Relaxed point defects in NpZnGe2 (P4/mmm)

Each is one defect in a periodic cell, named by the atoms that it adds and removes. Nearby atoms may have rearranged, and its site needn't be the most stable one. Unless it was free, the lattice is the bulk crystal's, which may come from another functional.

One interstitial N atom (Ge24NNp12Zn12, net moment 0.4 μB), relaxed in r2SCAN with the lattice free:
49
Lattice="0 8.7451 0 -0.0035 -13.1177 -8.1539 -13.1436 0 -0.0057" pbc="T T T"
Zn -6.551 -10.924 -8.147
Zn -6.536 -6.551 -8.142
Zn -2.179 -10.924 -7.923
Ge -13.07 -6.551 -6.398
Ge -10.911 -8.921 -6.171
Ge -6.551 -8.737 -6.152
Ge -4.355 -6.551 -6.152
Ge -6.551 -4.366 -6.152
Ge -10.911 -4.182 -6.171
Ge -8.744 -2.179 -6.158
Ge -4.418 -2.179 -6.151
Ge -2.162 -8.663 -6.137
Ge -8.771 -6.551 -6.137
Ge -2.162 -4.44 -6.137
Ge -13.085 -2.179 -6.094
N -12.61 -6.551 -4.568
Zn -6.572 -6.551 -4.127
Np -13.137 -4.448 -4.091
Np -4.374 -4.356 -4.115
Np -8.722 -4.341 -4.11
Zn -10.963 -2.179 -4.054
Zn -6.535 -2.179 -4.069
Zn -2.139 -2.179 -4.139
Np -8.722 -0.016 -4.11
Np -4.374 -0.002 -4.115
Np -13.137 0.09 -4.091
Zn -10.724 2.194 -3.996
Zn -2.36 2.194 -3.859
Ge -13.085 -2.179 -2.08
Ge -8.787 -2.179 -2.064
Ge -4.417 -2.179 -2.068
Ge -2.183 -0.083 -2.078
Ge -10.918 0 -2.065
Ge -6.545 0.012 -2.064
Ge -8.702 2.194 -2.074
Ge -4.538 2.194 -2.068
Ge -10.918 4.387 -2.065
Ge -6.545 4.375 -2.064
Ge -2.183 4.47 -2.078
Ge -0.468 2.194 -1.847
Zn -10.912 2.194 -0.067
Zn -2.204 6.566 -0.092
Np -13.118 0.027 -0.036
Np -8.727 0.004 -0.038
Np -4.356 0.006 -0.027
Np -13.118 4.361 -0.036
Np -8.727 4.383 -0.038
Np -4.356 4.381 -0.027
Zn -10.889 6.566 -0.004

One Np vacancy (Ge24Np11Zn12, net moment 4.2 μB), relaxed in r2SCAN:
47
Lattice="4.3542 -4.3542 8.0852 -8.7083 8.7083 0 0 -13.0625 0" pbc="T T T"
Np -0.01 -8.735 0
Zn -2.169 -6.517 0
Zn -6.78 -6.269 0
Np -4.348 -4.345 0
Zn -6.712 -2.363 0
Zn -1.997 -1.991 0
Np -4.36 -0.01 0
Zn -1.929 1.915 0
Zn -6.539 2.163 0
Np -8.698 4.381 0
Np -4.354 4.354 0
Ge 0.047 -11.004 1.941
Ge -6.64 -4.307 1.942
Ge -0.047 -2.058 1.941
Ge -2.068 -0.048 1.942
Ge -2.177 -8.652 2.031
Ge -4.288 -6.53 2.023
Ge 0 -6.531 2.016
Ge -2.167 -4.334 2.019
Ge -4.354 -2.177 2.024
Ge -6.542 -0.02 2.019
Ge -4.42 2.176 2.023
Ge -6.531 4.298 2.031
Np -0.002 -8.713 4.048
Zn -2.167 -6.523 4.008
Np -4.357 -4.359 4.037
Np 0.002 -4.35 4.048
Zn 2.177 -2.177 4.043
Np -4.352 0.004 4.037
Zn -6.542 2.169 4.008
Zn -2.177 2.177 4.043
Np -4.354 4.354 4.027
Zn 2.188 -10.877 4.077
Zn -2.188 -2.185 4.077
Np 0 0 4.058
Ge 2.177 -13.006 6.054
Ge 0.066 -10.884 6.062
Ge -2.286 -8.661 6.143
Ge 2.187 -8.688 6.066
Ge -4.307 -6.65 6.144
Ge 0 -6.531 6.061
Ge -2.187 -4.374 6.066
Ge 2.286 -4.402 6.143
Ge -4.354 -2.177 6.069
Ge -0.066 -2.178 6.062
Ge -2.177 -0.057 6.054
Ge -4.401 2.296 6.144

One Zn vacancy (Ge24Np12Zn11, net moment 0.1 μB), relaxed in r2SCAN:
47
Lattice="4.3542 -4.3542 8.0852 -8.7083 8.7083 0 0 -13.0625 0" pbc="T T T"
Zn -2.177 -6.531 0
Np 0 -4.354 0
Np -8.692 -4.335 0
Np -4.372 -4.336 0
Zn -2.168 -2.173 0
Np -8.691 -0.018 0
Np -4.37 -0.02 0
Zn -6.528 2.178 0
Zn -2.186 2.173 0
Np -4.354 4.354 0
Zn -6.535 6.53 0
Ge -0.023 -10.882 2.036
Ge -2.164 -8.727 2.01
Ge -4.375 -6.519 2.012
Ge 0.021 -6.544 2.012
Ge -6.528 -4.378 2.039
Ge -2.19 -4.335 2.01
Ge -4.331 -2.181 2.036
Ge 0.014 -2.167 2.015
Ge -6.534 0.024 2.039
Ge -2.177 0 2.014
Ge -4.368 2.167 2.015
Ge -6.531 4.354 2.024
Np 0 -8.708 4.043
Zn -2.177 -6.531 4.031
Np -4.354 -4.354 4.043
Np -0.001 -4.353 4.03
Zn -2.176 -2.175 4.035
Zn -2.178 2.175 4.035
Np -4.354 4.353 4.03
Zn 2.177 -10.885 4.055
Zn 2.178 -6.529 4.05
Zn 2.176 -2.179 4.05
Np -4.355 0.001 4.055
Np 0.001 -0.001 4.055
Ge -2.174 -8.732 6.047
Ge -4.377 -6.527 6.049
Ge 0.023 -6.535 6.049
Ge -2.18 -4.33 6.047
Ge 2.19 -13.082 6.076
Ge -0.021 -10.873 6.073
Ge 2.164 -8.689 6.076
Ge 2.177 -4.354 6.071
Ge -4.334 -2.19 6.073
Ge -0.014 -2.188 6.07
Ge -2.177 0 6.061
Ge -4.34 2.188 6.07

One Ge vacancy (Ge23Np12Zn12), relaxed in r2SCAN:
47
Lattice="4.3542 -4.3542 8.0852 -8.7083 8.7083 0 0 -13.0625 0" pbc="T T T"
Zn -2.173 -10.884 0.004
Zn -6.532 -6.524 0.014
Zn -2.176 -6.539 0.014
Np -4.347 -4.362 0
Zn -6.536 -2.179 0.004
Zn -2.186 -2.171 0.017
Np -4.354 0 0.009
Zn -6.522 2.171 0.017
Np -4.362 4.362 0
Ge -2.161 -8.903 2.021
Ge -4.354 -6.531 2.021
Ge -0.013 -6.533 2.021
Ge -2.172 -4.388 2.021
Ge -6.547 -4.159 2.021
Ge -4.329 -2.181 2.021
Ge 0.013 -2.175 2.021
Ge -6.549 -0.158 2.021
Ge -2.159 0.158 2.021
Ge -4.379 2.181 2.021
Ge -6.536 4.388 2.021
Zn -2.173 -10.884 4.039
Zn 2.173 -10.887 4.039
Np -0.004 -8.685 4.044
Zn -6.532 -6.524 4.028
Zn -2.176 -6.539 4.028
Np -4.347 -4.362 4.042
Np 0 -4.354 4.044
Zn -2.186 -2.171 4.026
Np -4.354 0 4.033
Np 0.004 -0.024 4.044
Zn -6.522 2.171 4.026
Np -4.362 4.362 4.042
Ge 0 -10.885 6.013
Ge -4.382 -2.175 6.049
Ge -4.327 2.175 6.049
Ge 2.177 -13.062 6.064
Ge -2.177 -8.708 6.064
Ge 2.176 -8.715 6.064
Ge -4.354 -6.531 6.115
Ge -0.027 -6.529 6.079
Ge -2.178 -4.361 6.064
Ge 2.178 -4.347 6.064
Ge 0.027 -2.179 6.079
Ge -2.176 0.007 6.064
Np 4.35 -13.039 8.084
Np -4.354 0 8.083
Np -4.35 4.331 8.084
